Relaxed structures: Fm-3m Ag(111) on P-62m CaP(10-10)

12 cells of Ag(111) on 2 of CaP(10-10), with [10-1] along [0001]; the film is strained by +1.7% and −1.2% in the plane and +0.0% along its normal. The learned potential PET-MAD placed the film on the substrate, for up to three pairs of terminations. DFT then relaxed up to 6 Å on each side of the interface, with the rest of the substrate held and the rest of the film rigid, and the same atoms of each slab alone.

The interface (Ag60Ca48P48), relaxed in r2SCAN+rVV10:
156
Lattice="5.7042 0 0 0 15.2519 0 0 0 50.4" pbc="T T F"
Ca 2.852 5.466 7.232
Ca 2.852 13.092 7.232
P 1.105 7.566 7.266
P 4.591 7.575 7.265
P 1.105 15.192 7.266
P 4.591 15.201 7.265
Ca 0.001 2.434 7.507
Ca 0.001 10.06 7.507
P 3.979 3.786 9.349
P 3.979 11.412 9.349
Ca 2.852 1.046 9.399
P 1.726 3.79 9.352
Ca 2.852 8.672 9.399
P 1.726 11.416 9.352
Ca 5.702 6.144 9.468
Ca 5.702 13.77 9.468
Ca 0 2.622 11.462
Ca 0 10.248 11.462
P 1.147 0 11.612
P 4.557 0 11.612
P 1.147 7.626 11.612
P 4.557 7.626 11.612
Ca 2.852 5.176 11.771
Ca 2.852 12.802 11.771
Ca 2.852 1.363 13.654
Ca 2.852 8.989 13.654
P 1.147 3.813 13.813
P 4.557 3.813 13.813
P 1.147 11.439 13.813
P 4.557 11.439 13.813
Ca 0 6.451 13.98
Ca 0 14.077 13.98
P 1.734 0 16.015
P 3.97 0 16.015
Ca 0 2.349 16.015
Ca 2.852 4.9 16.015
P 1.734 7.626 16.015
P 3.97 7.626 16.015
Ca 0 9.975 16.015
Ca 2.852 12.526 16.015
Ca 0 6.451 18.049
Ca 0 14.077 18.049
P 1.147 3.813 18.216
P 4.557 3.813 18.216
P 1.147 11.439 18.216
P 4.557 11.439 18.216
Ca 2.852 1.363 18.376
Ca 2.852 8.989 18.376
Ca 2.852 5.176 20.258
Ca 2.852 12.802 20.258
P 1.147 0 20.418
P 4.557 0 20.418
P 1.147 7.626 20.418
P 4.557 7.626 20.418
Ca 0 2.638 20.584
Ca 0 10.264 20.584
Ca 2.852 1.087 22.619
P 1.734 3.813 22.619
P 3.97 3.813 22.619
Ca 0 6.162 22.619
Ca 2.852 8.713 22.619
P 1.734 11.439 22.619
P 3.97 11.439 22.619
Ca 0 13.788 22.619
Ca 0 2.638 24.654
Ca 0 10.264 24.654
P 1.147 0 24.82
P 4.557 0 24.82
P 1.147 7.626 24.82
P 4.557 7.626 24.82
Ca 2.852 5.176 24.98
Ca 2.852 12.802 24.98
Ca 2.85 1.365 26.834
Ca 2.856 8.991 26.834
P 1.157 3.805 27.03
P 4.553 3.805 27.026
P 1.153 11.432 27.026
P 4.55 11.431 27.03
Ca 0.006 6.427 27.159
Ca 5.7 14.053 27.16
Ca 0.001 2.337 29.203
P 1.742 7.605 29.158
P 3.989 7.605 29.16
Ca 0.003 9.964 29.203
P 1.718 15.231 29.16
P 3.965 15.231 29.158
Ca 2.863 4.901 29.269
Ca 2.845 12.528 29.27
Ca 0.029 6.435 31.214
Ca 5.679 14.063 31.216
Ca 2.838 1.419 31.362
P 4.588 3.791 31.428
Ca 2.87 9.048 31.36
P 1.123 11.418 31.428
P 1.143 3.808 31.48
P 4.569 11.435 31.482
Ag 3.668 5.141 33.589
Ag 2.09 12.77 33.572
Ag 4.887 2.468 33.711
Ag 0.869 10.1 33.72
Ag 0.745 0.052 33.833
Ag 2.178 7.582 33.834
Ag 5.016 7.679 33.835
Ag 3.582 15.207 33.831
Ag 2.036 2.605 33.903
Ag 0.822 5.129 33.857
Ag 3.72 10.227 33.895
Ag 4.937 12.752 33.865
Ag 5.021 4.191 36.101
Ag 3.61 6.708 36.141
Ag 0.743 11.819 36.103
Ag 2.152 14.333 36.139
Ag 0.697 1.676 36.183
Ag 3.562 1.665 36.151
Ag 2.194 4.225 36.186
Ag 0.744 6.735 36.186
Ag 2.2 9.291 36.151
Ag 5.064 9.304 36.182
Ag 3.568 11.849 36.186
Ag 5.017 14.361 36.187
Ag 2.168 0.774 38.505
Ag 5.02 0.774 38.505
Ag 0.742 3.316 38.505
Ag 3.594 3.316 38.505
Ag 2.168 5.858 38.505
Ag 5.02 5.858 38.505
Ag 0.742 8.4 38.505
Ag 3.594 8.4 38.505
Ag 2.168 10.942 38.505
Ag 5.02 10.942 38.505
Ag 0.742 13.484 38.505
Ag 3.594 13.484 38.505
Ag 2.17 2.439 40.844
Ag 5.022 2.439 40.844
Ag 0.744 4.981 40.844
Ag 3.596 4.981 40.844
Ag 2.17 7.523 40.844
Ag 5.022 7.523 40.844
Ag 0.744 10.065 40.844
Ag 3.596 10.065 40.844
Ag 2.17 12.607 40.844
Ag 5.022 12.607 40.844
Ag 0.744 15.149 40.844
Ag 3.596 15.149 40.844
Ag 0.743 1.565 43.201
Ag 3.595 1.565 43.201
Ag 2.169 4.107 43.201
Ag 5.021 4.107 43.201
Ag 0.743 6.649 43.201
Ag 3.595 6.649 43.201
Ag 2.169 9.191 43.201
Ag 5.021 9.191 43.201
Ag 0.743 11.733 43.201
Ag 3.595 11.733 43.201
Ag 2.169 14.275 43.201
Ag 5.021 14.275 43.201

The strained slab of Fm-3m Ag(111) alone (Ag60), relaxed in r2SCAN+rVV10:
60
Lattice="5.7042 0 0 0 15.2519 0 0 0 22.4" pbc="T T F"
Ag 2.169 2.532 6.504
Ag 5.021 2.533 6.503
Ag 0.743 5.075 6.504
Ag 3.594 5.075 6.504
Ag 2.169 7.617 6.505
Ag 5.021 7.617 6.505
Ag 0.743 10.158 6.503
Ag 3.596 10.159 6.505
Ag 2.169 12.7 6.503
Ag 5.021 12.7 6.505
Ag 0.744 15.242 6.504
Ag 3.595 15.242 6.505
Ag 0.746 1.654 8.861
Ag 3.598 1.653 8.861
Ag 2.172 4.196 8.861
Ag 5.024 4.196 8.861
Ag 0.747 6.738 8.861
Ag 3.598 6.738 8.861
Ag 2.172 9.279 8.861
Ag 5.025 9.279 8.861
Ag 0.747 11.822 8.861
Ag 3.598 11.821 8.861
Ag 2.173 14.364 8.862
Ag 5.025 14.363 8.861
Ag 2.173 0.769 11.201
Ag 5.025 0.769 11.201
Ag 0.747 3.311 11.201
Ag 3.599 3.311 11.201
Ag 2.173 5.853 11.201
Ag 5.025 5.853 11.201
Ag 0.747 8.395 11.201
Ag 3.599 8.395 11.201
Ag 2.173 10.937 11.201
Ag 5.025 10.937 11.201
Ag 0.747 13.479 11.201
Ag 3.599 13.479 11.201
Ag 2.174 2.434 13.54
Ag 5.026 2.434 13.54
Ag 0.748 4.976 13.54
Ag 3.6 4.976 13.54
Ag 2.174 7.518 13.54
Ag 5.026 7.518 13.54
Ag 0.748 10.06 13.54
Ag 3.6 10.06 13.54
Ag 2.174 12.602 13.54
Ag 5.026 12.602 13.54
Ag 0.748 15.144 13.54
Ag 3.6 15.144 13.54
Ag 0.748 1.56 15.897
Ag 3.6 1.56 15.897
Ag 2.174 4.102 15.897
Ag 5.026 4.102 15.897
Ag 0.748 6.644 15.897
Ag 3.6 6.644 15.897
Ag 2.174 9.186 15.897
Ag 5.026 9.186 15.897
Ag 0.748 11.728 15.897
Ag 3.6 11.728 15.897
Ag 2.174 14.27 15.897
Ag 5.026 14.27 15.897
